Relaxed structures: P63/mmc AuSn(10-10) on Pnma BiCuS2(001)

3 cells of AuSn(10-10) on 3 of BiCuS2(001), with [1-21-3] along [1-10]; the film is strained by +3.4% and −3.9% in the plane and +0.8% along its normal. The learned potential PET-MAD placed the film on the substrate, for up to three pairs of terminations. DFT then relaxed up to 6 Å on each side of the interface, with the rest of the substrate held and the rest of the film rigid, and the same atoms of each slab alone.

The interface (24 Au, 24 Bi, 24 Cu, 48 S and 24 Sn atoms), relaxed in r2SCAN+rVV10:
144
Lattice="3.8918 6.1787 0 -7.7835 6.1787 0 0 0 56" pbc="T T F"
S -4.865 5.334 6.819
S -0.973 5.334 6.819
S 2.918 5.334 6.819
Cu -0.971 1.258 7.514
Cu -4.863 7.437 7.514
Cu -0.971 7.437 7.514
S 0.976 2.244 7.995
S -2.916 8.422 7.995
S 0.976 8.423 7.995
Bi -2.92 4.765 8.518
Bi 0.972 4.765 8.518
Bi -2.92 10.944 8.518
Bi -0.976 1.469 10.496
Bi -4.868 7.648 10.496
Bi -0.976 7.648 10.496
S -4.865 3.982 10.972
S -0.973 3.983 10.972
S -4.865 10.161 10.972
Cu -2.919 4.657 12.033
Cu 0.973 4.658 12.033
Cu -2.919 10.836 12.033
S -6.811 6.933 12.148
S -2.919 6.933 12.148
S 0.973 6.933 12.148
S -2.919 3.844 14.165
S 0.973 3.844 14.165
S -2.919 10.022 14.165
Cu 0.973 1.568 14.279
Cu -2.919 7.747 14.279
Cu 0.973 7.747 14.279
S -0.973 0.854 15.33
S -4.865 7.033 15.33
S -0.973 7.033 15.33
Bi -4.865 4.52 15.863
Bi -0.973 4.52 15.863
Bi -4.865 10.699 15.863
Bi 0.973 1.659 17.642
Bi -2.919 7.837 17.642
Bi 0.973 7.837 17.642
S -2.919 5.324 18.174
S 0.973 5.324 18.174
S -2.919 11.503 18.174
Cu -4.865 4.611 19.225
Cu -0.973 4.611 19.225
Cu -4.865 10.789 19.225
S -0.973 2.335 19.34
S -4.865 8.514 19.34
S -0.973 8.514 19.34
S -4.865 5.424 21.357
S -0.973 5.424 21.357
S 2.919 5.424 21.357
Cu -0.973 1.521 21.472
Cu -4.865 7.7 21.472
Cu -0.973 7.7 21.472
S 0.973 2.235 22.522
S -2.919 8.414 22.522
S 0.973 8.414 22.522
Bi -2.919 4.748 23.055
Bi 0.973 4.748 23.055
Bi -2.919 10.927 23.055
Bi -0.973 1.431 24.834
Bi -4.865 7.609 24.834
Bi -0.973 7.609 24.834
S -4.865 3.944 25.367
S -0.973 3.944 25.367
S -4.865 10.122 25.367
Cu -2.919 4.657 26.417
Cu 0.973 4.658 26.417
Cu -2.919 10.836 26.417
S -6.811 6.933 26.532
S -2.919 6.933 26.532
S 0.973 6.933 26.532
S -2.919 3.844 28.549
S 0.973 3.844 28.549
S -2.919 10.022 28.549
Cu 0.973 1.568 28.664
Cu -2.919 7.747 28.664
Cu 0.973 7.747 28.664
S -0.967 0.867 29.688
S -4.858 7.033 29.728
S -0.972 7.031 29.669
Bi -4.858 4.496 30.223
Bi -4.871 10.704 30.239
Bi -0.952 4.541 30.269
Bi -2.941 7.807 31.909
Bi 1.09 7.951 31.938
Bi 0.925 1.719 32.057
S 0.853 5.421 32.521
S -3.036 11.526 32.578
S -2.845 5.36 32.701
Cu 2.764 4.525 33.408
Cu -4.895 4.79 33.509
S -0.934 8.673 33.57
S -4.817 8.468 33.659
S -0.987 2.327 33.796
Cu -0.963 4.628 33.948
Sn 1.218 4.307 35.648
Sn -5.57 6.07 35.705
Sn -0.419 8.104 36.004
Au -1.072 5.456 36.539
Au 0.37 1.49 36.858
Au -3.652 4.571 36.959
Au 1.674 6.728 37.001
Au -4.921 8.753 37.038
Au -2.344 9.686 37.071
Sn -2.975 7.058 38.006
Sn -1.522 3.105 38.057
Sn -4.22 11.323 38.121
Sn 0.167 6.005 39.238
Sn -6.237 8.185 39.411
Sn -4.835 4.131 39.463
Au -2.941 2.454 40.506
Au -1.641 7.661 40.546
Au -0.386 3.536 40.643
Au 2.204 4.618 40.594
Au -6.856 5.608 40.63
Au -4.237 6.701 40.619
Sn -1.02 0.981 41.839
Sn -2.317 5.101 41.839
Sn -3.615 9.22 41.839
Sn 0.927 4.07 43.055
Sn -5.559 6.129 43.055
Sn -0.37 8.189 43.055
Au 0.281 1.498 44.336
Au -3.61 4.587 44.338
Au -1.017 5.617 44.336
Au 1.579 6.646 44.338
Au -4.907 8.706 44.338
Au -2.314 9.736 44.336
Sn -1.668 3.04 45.535
Sn -2.966 7.16 45.535
Sn -4.263 11.279 45.535
Sn -4.908 4.076 46.874
Sn 0.281 6.136 46.874
Sn -6.205 8.195 46.874
Au -2.96 2.486 48.013
Au -0.377 3.605 48.006
Au 2.229 4.545 48.013
Au -6.863 5.664 48.006
Au -4.257 6.605 48.013
Au -1.674 7.724 48.006
Sn -1.021 0.983 49.211
Sn -2.319 5.102 49.211
Sn -3.616 9.222 49.211

The strained slab of P63/mmc AuSn(10-10) alone (24 Au and 24 Sn atoms), relaxed in r2SCAN+rVV10:
48
Lattice="3.8918 6.1787 0 -7.7835 6.1787 0 0 0 26.88" pbc="T T F"
Sn 0.918 4.095 6.651
Sn -5.567 6.155 6.651
Sn -0.382 8.212 6.651
Au 0.294 1.451 7.927
Au -3.647 4.681 7.929
Au -1.003 5.571 7.927
Au 1.542 6.742 7.928
Au -4.944 8.8 7.928
Au -2.3 9.691 7.928
Sn -1.676 3.067 9.008
Sn -2.973 7.186 9.007
Sn -4.272 11.304 9.008
Sn -4.919 4.093 10.366
Sn 0.27 6.152 10.365
Sn -6.217 8.212 10.365
Au -2.967 2.556 11.579
Au -0.385 3.569 11.581
Au 2.222 4.616 11.58
Au -6.871 5.629 11.58
Au -4.264 6.676 11.579
Au -1.682 7.688 11.58
Sn -1.028 1.002 12.824
Sn -2.325 5.121 12.824
Sn -3.623 9.24 12.824
Sn 0.919 4.091 14.04
Sn -5.567 6.15 14.04
Sn -0.378 8.21 14.04
Au 0.273 1.518 15.321
Au -3.618 4.607 15.322
Au -1.025 5.637 15.321
Au 1.571 6.667 15.322
Au -4.915 8.727 15.322
Au -2.322 9.756 15.321
Sn -1.676 3.061 16.52
Sn -2.974 7.18 16.52
Sn -4.271 11.299 16.52
Sn -4.916 4.097 17.858
Sn 0.273 6.157 17.858
Sn -6.213 8.216 17.858
Au -2.968 2.506 18.997
Au -0.385 3.625 18.991
Au 2.221 4.566 18.997
Au -6.871 5.685 18.991
Au -4.265 6.625 18.997
Au -1.682 7.745 18.991
Sn -1.03 1.004 20.196
Sn -2.327 5.123 20.196
Sn -3.624 9.242 20.196
